Relaxed structures: I4/mmm Pt2Si(101) on F-43m AlP(110)

6 cells of Pt2Si(101) on 4 of AlP(110), with [010] along [1-10]; the film is strained by +2.1% and −1.9% in the plane and +0.3% along its normal. The learned potential PET-MAD placed the film on the substrate, for up to three pairs of terminations. DFT then relaxed up to 6 Å on each side of the interface, with the rest of the substrate held and the rest of the film rigid, and the same atoms of each slab alone.

The strained slab of I4/mmm Pt2Si(101) alone (48 Pt and 24 Si atoms), relaxed in r2SCAN+rVV10:
72
Lattice="3.8633 0 0 0 21.8544 0 0 0 24" pbc="T T F"
Pt 1.71 2.225 6.509
Pt 3.642 5.867 6.508
Pt 1.71 9.509 6.508
Pt 3.642 13.152 6.508
Pt 1.71 16.794 6.508
Pt 3.642 20.436 6.508
Si 3.642 3.471 7.022
Si 1.71 7.114 7.023
Si 3.642 10.756 7.022
Si 1.71 14.398 7.022
Si 3.642 18.041 7.022
Si 1.71 21.683 7.023
Pt 3.642 0.996 7.947
Pt 1.71 4.639 7.946
Pt 3.642 8.281 7.946
Pt 1.71 11.923 7.946
Pt 3.642 15.566 7.946
Pt 1.71 19.208 7.946
Pt 3.642 3.401 9.531
Pt 1.71 7.043 9.531
Pt 3.642 10.686 9.531
Pt 1.71 14.328 9.531
Pt 3.642 17.97 9.531
Pt 1.71 21.613 9.531
Si 3.642 1.01 10.37
Si 1.71 4.653 10.37
Si 3.642 8.295 10.37
Si 1.71 11.938 10.37
Si 3.642 15.58 10.37
Si 1.71 19.222 10.37
Pt 1.71 2.266 11.182
Pt 3.642 5.908 11.182
Pt 1.71 9.551 11.182
Pt 3.642 13.193 11.182
Pt 1.71 16.835 11.182
Pt 3.642 20.478 11.182
Pt 3.642 1.132 12.819
Pt 1.71 4.775 12.819
Pt 3.642 8.417 12.819
Pt 1.71 12.06 12.819
Pt 3.642 15.702 12.819
Pt 1.71 19.344 12.819
Si 1.711 2.396 13.626
Si 3.642 6.038 13.626
Si 1.711 9.681 13.626
Si 3.642 13.323 13.626
Si 1.711 16.965 13.626
Si 3.642 20.608 13.626
Pt 1.71 0.017 14.473
Pt 3.641 3.659 14.473
Pt 1.71 7.301 14.473
Pt 3.641 10.944 14.473
Pt 1.71 14.586 14.473
Pt 3.641 18.229 14.473
Pt 1.709 2.415 16.038
Pt 3.64 6.058 16.038
Pt 1.709 9.7 16.038
Pt 3.64 13.342 16.038
Pt 1.709 16.985 16.038
Pt 3.64 20.627 16.038
Si 3.64 3.566 17.006
Si 1.708 7.208 17.006
Si 3.64 10.851 17.006
Si 1.708 14.493 17.006
Si 3.64 18.136 17.006
Si 1.708 21.778 17.006
Pt 3.638 1.178 17.484
Pt 1.707 4.82 17.484
Pt 3.638 8.463 17.484
Pt 1.707 12.105 17.484
Pt 3.638 15.747 17.484
Pt 1.707 19.39 17.484
